Relaxed structures from a DFT study of these cases:
- bulk polar (Pca21) Hf0.5Zr0.5O2; ordered alloy, stress-free
- bulk rock-salt TiN; stress-free
- a shorted capacitor of polar (Pca21) Hf0.5Zr0.5O2 (001) between Ti-ended TiN(111) electrodes; 8 cation planes thick, ordered alloy, rock-salt TiN strained to fit the film, abrupt single-domain model

They can include metastable forms, forms that only their symmetry keeps from distorting, and reference structures, such as a clean host or a free molecule. Many lattices were held, and may come from another functional. Learned potentials proposed many of the starting structures, and made any amorphous part.

A periodic stack of film and electrode (24 Hf, 30 N, 95 O, 40 Ti and 24 Zr atoms), relaxed in r2SCAN+rVV10 with its third lattice vector free:
213
Lattice="5.2453 0 0 0.0046 15.1053 0 0.8615 -7.6414 29.9116" pbc="T T T"
Zr 2.624 12.497 0.036
O 0.872 1.476 0.689
O 3.59 5.963 0.695
O 3.498 0.824 0.816
O 3.536 10.917 0.808
O 0.9 11.422 0.773
O 4.148 3.504 1.015
O 1.496 3.936 1.004
O 1.49 13.896 1.074
O 4.131 8.523 1.163
O 1.489 8.794 1.194
O 4.165 13.561 1.164
Hf 0.201 2.484 2.378
Zr 2.848 4.896 2.354
Hf 0.232 12.523 2.44
Zr 2.846 -0.194 2.468
Hf 0.245 7.526 2.461
Zr 2.853 9.855 2.485
O 4.589 0.851 3.238
O 1.936 1.482 3.169
O 4.618 5.853 3.175
O 1.978 6.545 3.174
O 1.989 11.562 3.202
O 4.609 10.888 3.261
O 3.871 3.492 3.623
O 1.235 3.845 3.622
O 3.912 8.499 3.718
O 1.266 8.893 3.734
O 3.902 13.545 3.71
O 1.245 13.906 3.683
Zr 2.518 2.475 4.924
Hf 5.14 4.815 4.925
Hf 5.136 -0.208 4.973
Zr 2.518 7.507 4.994
Hf 5.142 9.86 5.007
Zr 2.525 12.542 4.986
O 3.381 0.776 5.687
O 0.768 1.46 5.717
O 3.395 5.807 5.672
O 0.76 6.494 5.716
O 3.39 10.845 5.72
O 0.771 11.531 5.748
O 1.453 -1.196 6.236
O 4.105 3.452 6.193
O 1.459 3.839 6.188
O 4.101 -1.577 6.252
O 4.095 8.488 6.259
O 1.457 8.872 6.263
Zr 2.844 -0.2 7.5
Hf 0.223 2.481 7.477
Zr 2.841 4.822 7.472
Hf 0.234 7.52 7.504
Zr 2.848 9.878 7.525
Hf 0.235 12.562 7.517
O 4.593 0.809 8.248
O 1.976 1.498 8.206
O 4.596 5.849 8.232
O 1.977 6.526 8.23
O 1.987 11.577 8.239
O 4.615 10.874 8.259
O 3.903 3.47 8.73
O 1.263 3.853 8.732
O 3.909 -1.566 8.79
O 1.266 -1.176 8.782
O 3.919 8.507 8.789
O 1.272 8.882 8.793
Hf 5.113 -0.214 10.047
Zr 2.526 2.447 10.019
Hf 5.15 4.83 9.989
Zr 2.53 7.518 10.037
Hf 5.145 9.857 10.042
Zr 2.512 -2.536 10.058
O 0.73 1.486 10.72
O 3.402 0.797 10.818
O 3.416 5.84 10.755
O 0.787 6.489 10.814
O 3.404 10.856 10.779
O 0.774 11.532 10.769
O 4.098 3.487 11.232
O 4.072 -1.569 11.345
O 1.429 -1.187 11.316
O 1.455 3.848 11.267
O 4.123 8.494 11.333
O 1.479 8.875 11.331
Hf 5.451 2.508 12.5
Zr 2.851 4.834 12.525
Hf 5.472 -2.568 12.554
Hf 5.522 7.532 12.578
Zr 2.888 9.87 12.585
Zr 2.815 -0.247 12.678
O 1.906 1.51 13.132
O 4.647 10.824 13.34
O 1.992 11.556 13.315
O 4.612 5.876 13.356
O 1.982 6.497 13.381
O 4.49 0.946 13.509
O 3.946 3.494 13.716
O 1.178 -1.187 13.816
O 1.324 3.813 13.803
O 3.977 -1.704 13.859
O 3.997 8.461 13.881
O 1.371 8.893 13.885
Zr 2.599 2.263 14.936
Hf 5.198 4.773 15.025
Zr 2.439 -2.439 15.092
Hf 5.144 9.812 15.117
Hf 4.841 -0.239 15.155
Zr 2.549 7.526 15.159
O 1 1.163 15.949
O 3.825 -3.932 16.007
O 1.179 -3.909 16.059
O 3.918 3.641 16.123
O 1.259 6.085 16.06
O 3.898 6.158 16.1
O 0.993 -1.438 16.309
O 1.309 3.555 16.327
O 3.765 1.178 16.444
O 1.233 8.658 16.413
O 3.903 8.669 16.401
O 3.723 -1.467 16.564
Zr 2.251 -0.042 17.215
Hf 5.115 -2.882 17.404
Hf 5.142 2.535 17.414
Zr 2.591 4.88 17.407
Hf 5.23 7.249 17.365
Zr 2.578 9.974 17.523
O 0.78 -4.481 18.646
O 3.432 -3.238 18.666
O 0.867 1.185 18.67
O 3.423 2.864 18.652
O 0.746 -1.655 18.841
O 3.339 -0.151 18.933
Ti 4.245 4.398 19.919
Ti 4.267 -4.691 19.989
Ti 1.711 2.887 19.967
Ti 1.599 5.954 19.95
Ti 4.197 7.421 20.03
Ti 1.552 8.99 20.022
Ti 1.645 -3.166 20.061
Ti 4.223 -1.659 20.099
Ti 1.576 -0.154 20.124
Ti 4.213 1.363 20.059
N 5.144 2.88 21.095
N 2.499 4.406 21.096
N 5.106 5.918 21.062
N 2.444 7.448 21.072
N 5.074 8.932 21.137
N 2.495 -4.667 21.163
N 5.12 -3.158 21.162
N 2.475 -1.65 21.207
N 5.083 -0.147 21.201
N 2.489 1.372 21.164
Ti 0.756 1.38 22.338
Ti 3.368 2.9 22.305
Ti 0.724 4.407 22.259
Ti 3.354 5.906 22.264
Ti 0.735 7.419 22.296
Ti 3.337 8.933 22.314
Ti 0.706 -4.656 22.35
Ti 3.367 -3.158 22.364
Ti 0.747 -1.65 22.39
Ti 3.377 -0.131 22.371
N 1.628 2.887 23.54
N 4.247 4.404 23.512
N 1.605 5.916 23.52
N 4.216 7.427 23.539
N 4.225 -4.666 23.585
N 1.611 -3.16 23.599
N 4.235 -1.647 23.607
N 1.609 -0.128 23.609
N 4.241 1.378 23.575
N 1.597 8.937 23.557
Ti 2.486 4.422 24.735
Ti 5.106 -6.174 24.793
Ti 2.484 -4.662 24.821
Ti 2.499 1.36 24.834
Ti 5.104 2.883 24.785
Ti 5.083 5.923 24.75
Ti 2.476 7.422 24.779
Ti 5.098 -3.161 24.855
Ti 2.486 -1.636 24.855
Ti 5.124 -0.133 24.864
N 3.392 2.903 25.942
N 0.776 4.402 25.916
N 3.345 5.909 25.933
N 3.332 -6.176 25.994
N 0.757 -4.662 26.016
N 5.972 -1.633 26.048
N 3.354 -0.134 26.038
N 5.976 1.375 26.035
N 5.944 7.431 25.977
N 3.37 -3.169 26.067
Ti 1.67 2.893 27.039
Ti 4.282 4.413 27.004
Ti 1.607 5.927 27.038
Ti 1.542 -6.172 27.127
Ti 4.267 -4.719 27.113
Ti 1.623 -3.13 27.113
Ti 4.15 7.411 27.099
Ti 4.236 -1.657 27.153
Ti 1.622 -0.14 27.234
Ti 4.189 1.4 27.181
O 5.186 2.994 28.232
O 2.561 4.443 28.198
O 5.096 -6.307 28.377
O 4.999 5.939 28.422
O 2.321 7.36 28.364
O 2.376 1.507 28.466
Zr 3.475 -5.179 29.845
Zr 3.403 -0.133 29.791
Hf 5.986 7.364 29.807
Hf 0.888 -2.61 29.882
Hf 6.067 2.161 29.889
